Relaxed structures: Fd-3m LaRh2(111) on P2/c InTaO4(010)

2 cells of LaRh2(111) on 2 of InTaO4(010), with [10-1] along [001]; the film is strained by +3.7% and −4.5% in the plane and +0.8% along its normal. The learned potential PET-MAD placed the film on the substrate, for up to three pairs of terminations. DFT then relaxed up to 6 Å on each side of the interface, with the rest of the substrate held and the rest of the film rigid, and the same atoms of each slab alone.

The interface (16 In, 12 La, 64 O, 24 Rh and 16 Ta atoms), relaxed in r2SCAN+rVV10:
132
Lattice="0.1197 5.1607 0 -9.6746 0 0 0 0 50.4" pbc="T T F"
O -6.085 0.309 7.175
O -1.248 0.309 7.175
O -8.371 2.278 7.175
O -3.533 2.278 7.175
In -4.75 3.875 7.713
In 0.087 3.875 7.713
Ta -7.229 1.293 8.294
Ta -2.392 1.293 8.294
O -6.134 2.853 8.813
O -1.297 2.853 8.813
O -8.2 4.894 8.813
O -3.363 4.894 8.813
O -6.207 0.305 9.961
O -1.37 0.305 9.961
O -8.248 2.276 9.96
O -3.411 2.276 9.96
Ta -7.167 3.87 10.407
Ta -2.329 3.87 10.407
In -4.808 1.29 11.214
In 0.03 1.29 11.214
O -5.931 3.086 11.588
O -1.094 3.086 11.588
O -8.404 4.654 11.587
O -3.566 4.654 11.587
O -5.989 0.511 12.942
O -1.152 0.511 12.942
O -8.463 2.07 12.942
O -3.626 2.07 12.942
In -4.747 3.87 13.283
In 0.09 3.87 13.283
Ta -7.226 1.29 14.143
Ta -2.389 1.29 14.143
O -6.149 2.906 14.555
O -1.312 2.906 14.555
O -8.183 4.835 14.555
O -3.346 4.835 14.555
O -6.209 0.326 15.735
O -1.372 0.326 15.735
O -8.243 2.255 15.735
O -3.406 2.255 15.735
Ta -7.166 3.87 16.147
Ta -2.329 3.87 16.147
In -4.807 1.29 17.007
In 0.03 1.29 17.007
O -5.929 3.091 17.348
O -1.092 3.091 17.348
O -8.403 4.65 17.348
O -3.566 4.65 17.348
O -5.989 0.511 18.724
O -1.152 0.511 18.724
O -8.463 2.07 18.724
O -3.626 2.07 18.724
In -4.747 3.87 19.064
In 0.09 3.87 19.064
Ta -7.226 1.29 19.924
Ta -2.389 1.29 19.924
O -6.149 2.906 20.337
O -1.312 2.906 20.337
O -8.183 4.835 20.337
O -3.346 4.835 20.337
O -6.209 0.326 21.517
O -1.372 0.326 21.517
O -8.243 2.255 21.517
O -3.406 2.255 21.517
Ta -7.166 3.87 21.929
Ta -2.329 3.87 21.929
In -4.807 1.29 22.788
In 0.03 1.29 22.788
O -5.929 3.091 23.13
O -1.092 3.091 23.13
O -8.403 4.65 23.13
O -3.566 4.65 23.13
O -5.975 0.504 24.5
O -1.171 0.515 24.538
O -8.459 2.094 24.462
O -3.608 2.065 24.503
In -4.716 3.872 24.841
In 0.059 3.864 24.828
Ta -7.232 1.303 25.667
Ta -2.401 1.302 25.748
O -6.136 2.923 26.097
O -1.304 2.899 26.139
O -8.232 4.882 26.058
O -3.376 4.856 26.176
O -8.284 2.271 27.211
O -6.278 0.407 27.305
O -3.482 2.297 27.258
O -1.398 0.354 27.408
Ta -7.207 3.888 27.594
Ta -2.343 3.868 27.722
In -9.555 1.272 28.623
In -4.937 1.522 28.653
O -1.207 2.953 28.949
O -8.43 4.555 28.901
O -6.108 3.331 28.995
O -3.379 4.325 29.196
Rh -4.253 0.298 30.842
Rh -9.064 2.658 30.834
La -7.029 4.811 30.873
La -2.494 2.842 30.973
Rh -0.224 1.344 32.84
Rh -2.671 0.162 32.948
Rh -5.097 1.489 32.864
Rh -7.465 2.633 32.866
Rh -4.984 4.018 32.968
Rh -0.227 3.965 33.003
La -7.583 0.163 34.438
La -2.684 2.735 34.494
Rh -5.986 2.795 35.149
Rh -1.138 0.178 35.15
La -4.427 0.205 35.663
La -9.186 2.75 35.662
Rh -9.281 0.201 37.338
Rh -6.829 1.492 37.341
Rh -1.988 1.491 37.348
Rh -4.384 2.781 37.338
Rh -6.766 4.071 37.348
Rh -1.932 4.073 37.341
La -4.446 0.215 38.976
La -9.224 2.795 38.976
Rh -7.726 0.234 39.603
Rh -2.829 2.815 39.603
La -1.304 0.251 40.047
La -6.082 2.831 40.047
Rh -8.736 1.62 41.655
Rh -3.839 4.2 41.655
Rh -6.189 0.472 41.779
Rh -1.292 3.053 41.779
Rh -3.691 1.603 41.862
Rh -8.468 4.184 41.862
La -1.719 0.611 43.243
La -6.497 3.191 43.243

The strained slab of Fd-3m LaRh2(111) alone (12 La and 24 Rh atoms), relaxed in r2SCAN+rVV10:
36
Lattice="0.1197 5.1607 0 -9.6746 0 0 0 0 25.6" pbc="T T F"
Rh -4.334 0.084 6.579
Rh -9.112 2.665 6.579
La -7.641 0.243 6.877
La -2.744 2.823 6.877
Rh -5.192 1.479 8.633
Rh -0.295 4.06 8.633
Rh -2.791 0.192 8.68
Rh -0.355 1.461 8.667
Rh -7.569 2.773 8.68
Rh -5.133 4.041 8.667
La -7.64 0.176 10.318
La -2.743 2.756 10.318
Rh -1.225 0.182 10.862
Rh -6.003 2.762 10.862
La -4.483 0.194 11.414
La -9.261 2.775 11.414
Rh -9.338 0.2 13.085
Rh -6.886 1.492 13.088
Rh -2.045 1.49 13.095
Rh -4.441 2.781 13.085
Rh -6.822 4.071 13.095
Rh -1.989 4.072 13.088
La -4.503 0.215 14.724
La -9.28 2.795 14.724
Rh -7.783 0.234 15.351
Rh -2.886 2.814 15.351
La -1.361 0.251 15.795
La -6.139 2.831 15.795
Rh -8.793 1.619 17.402
Rh -3.895 4.2 17.402
Rh -6.246 0.472 17.526
Rh -1.349 3.052 17.526
Rh -3.747 1.603 17.609
Rh -8.525 4.183 17.609
La -1.776 0.61 18.991
La -6.553 3.19 18.991

The interface (16 In, 12 La, 64 O, 24 Rh and 16 Ta atoms), relaxed in r2SCAN+rVV10:
132
Lattice="0.1197 5.1607 0 -9.6746 0 0 0 0 50.4" pbc="T T F"
O -6.085 0.309 6.971
O -1.248 0.309 6.971
O -8.371 2.278 6.971
O -3.533 2.278 6.971
In -4.75 3.875 7.509
In 0.087 3.875 7.509
Ta -7.229 1.293 8.09
Ta -2.392 1.293 8.09
O -6.134 2.853 8.609
O -1.297 2.853 8.609
O -8.2 4.894 8.609
O -3.363 4.894 8.609
O -6.207 0.305 9.758
O -1.37 0.305 9.758
O -8.248 2.276 9.756
O -3.411 2.276 9.756
Ta -7.167 3.87 10.204
Ta -2.329 3.87 10.204
In -4.808 1.29 11.01
In 0.03 1.29 11.01
O -5.931 3.086 11.384
O -1.094 3.086 11.384
O -8.404 4.654 11.383
O -3.566 4.654 11.383
O -5.989 0.511 12.738
O -1.152 0.511 12.738
O -8.463 2.07 12.738
O -3.626 2.07 12.738
In -4.747 3.87 13.079
In 0.09 3.87 13.079
Ta -7.226 1.29 13.939
Ta -2.389 1.29 13.939
O -6.149 2.906 14.351
O -1.312 2.906 14.351
O -8.183 4.835 14.351
O -3.346 4.835 14.351
O -6.209 0.326 15.531
O -1.372 0.326 15.531
O -8.243 2.255 15.531
O -3.406 2.255 15.531
Ta -7.166 3.87 15.944
Ta -2.329 3.87 15.944
In -4.807 1.29 16.803
In 0.03 1.29 16.803
O -5.929 3.091 17.144
O -1.092 3.091 17.144
O -8.403 4.65 17.144
O -3.566 4.65 17.144
O -5.989 0.511 18.52
O -1.152 0.511 18.52
O -8.463 2.07 18.52
O -3.626 2.07 18.52
In -4.747 3.87 18.861
In 0.09 3.87 18.861
Ta -7.226 1.29 19.72
Ta -2.389 1.29 19.72
O -6.149 2.906 20.133
O -1.312 2.906 20.133
O -8.183 4.835 20.133
O -3.346 4.835 20.133
O -6.209 0.326 21.313
O -1.372 0.326 21.313
O -8.243 2.255 21.313
O -3.406 2.255 21.313
Ta -7.166 3.87 21.725
Ta -2.329 3.87 21.725
In -4.807 1.29 22.585
In 0.03 1.29 22.585
O -5.929 3.091 22.926
O -1.092 3.091 22.926
O -8.403 4.65 22.926
O -3.566 4.65 22.926
O -5.989 0.536 24.29
O -1.179 0.468 24.278
O -3.625 2.047 24.29
O -8.435 2.115 24.279
In -4.749 3.871 24.603
In -9.584 3.872 24.663
Ta -2.437 1.215 25.492
Ta -7.176 1.368 25.494
O -1.219 2.729 25.939
O -6.142 3.02 25.922
O -3.352 4.724 25.918
O -8.274 5.015 25.938
O -1.399 0.174 27.057
O -6.173 0.429 27.055
O -3.441 2.152 27.056
O -8.213 2.409 27.061
Ta -2.369 3.724 27.47
Ta -7.127 4.022 27.475
In 0.027 1.297 27.995
O -1.178 2.791 28.728
O -8.332 4.953 28.724
In -4.799 1.283 28.778
O -3.299 4.311 28.941
O -6.197 3.459 28.954
La -2.399 3.068 30.815
La -7.096 4.717 30.804
Rh -4.84 1.397 32.491
Rh -2.482 0.126 32.596
Rh 0.012 1.32 32.57
Rh -7.277 2.55 32.601
Rh 0.048 3.884 32.565
Rh -4.759 3.989 32.673
La -7.31 0.056 34.177
La -2.411 2.6 34.18
Rh -0.875 0.044 34.728
Rh -5.657 2.589 34.74
La -4.139 0.039 35.338
La -8.911 2.644 35.335
Rh -8.997 0.044 36.941
Rh -6.544 1.336 36.944
Rh -4.099 2.625 36.941
Rh -1.647 3.916 36.944
Rh -1.704 1.334 36.951
Rh -6.481 3.914 36.951
La -4.17 0.047 38.621
La -8.947 2.627 38.621
Rh -7.446 0.065 39.16
Rh -2.549 2.645 39.16
La -1.025 0.072 39.79
La -5.803 2.652 39.79
Rh -5.906 0.072 41.372
Rh -8.259 1.371 41.38
Rh -3.403 1.384 41.374
Rh -1.009 2.652 41.372
Rh -8.18 3.964 41.374
Rh -3.362 3.951 41.38
La -1.034 0.09 43.197
La -5.811 2.67 43.197
Rh -4.364 0.138 43.419
Rh -9.142 2.719 43.419

The strained slab of Fd-3m LaRh2(111) alone (12 La and 24 Rh atoms), relaxed in r2SCAN+rVV10:
36
Lattice="0.1197 5.1607 0 -9.6746 0 0 0 0 25.6" pbc="T T F"
La -2.653 2.45 6.664
La -7.465 4.949 6.653
Rh -2.49 0.045 8.144
Rh -4.891 1.302 8.115
Rh 0.022 1.275 8.097
Rh -7.265 2.618 8.143
Rh -0.034 3.823 8.121
Rh -4.782 3.916 8.112
La -7.286 0.077 9.851
La -2.394 2.634 9.86
Rh -0.875 0.063 10.287
Rh -5.649 2.654 10.288
La -4.122 0.075 10.901
La -8.899 2.666 10.898
Rh -8.992 0.084 12.506
Rh -6.539 1.375 12.509
Rh -1.699 1.374 12.516
Rh -4.095 2.664 12.506
Rh -6.476 3.954 12.516
Rh -1.642 3.956 12.509
La -4.165 0.087 14.186
La -8.942 2.667 14.186
Rh -7.441 0.105 14.725
Rh -2.544 2.685 14.725
La -1.02 0.112 15.355
La -5.798 2.692 15.355
Rh -5.901 0.112 16.937
Rh -8.254 1.41 16.945
Rh -3.398 1.423 16.939
Rh -1.004 2.692 16.937
Rh -8.175 4.004 16.939
Rh -3.357 3.991 16.945
La -1.029 0.13 18.762
La -5.806 2.71 18.762
Rh -4.359 0.178 18.985
Rh -9.137 2.758 18.985
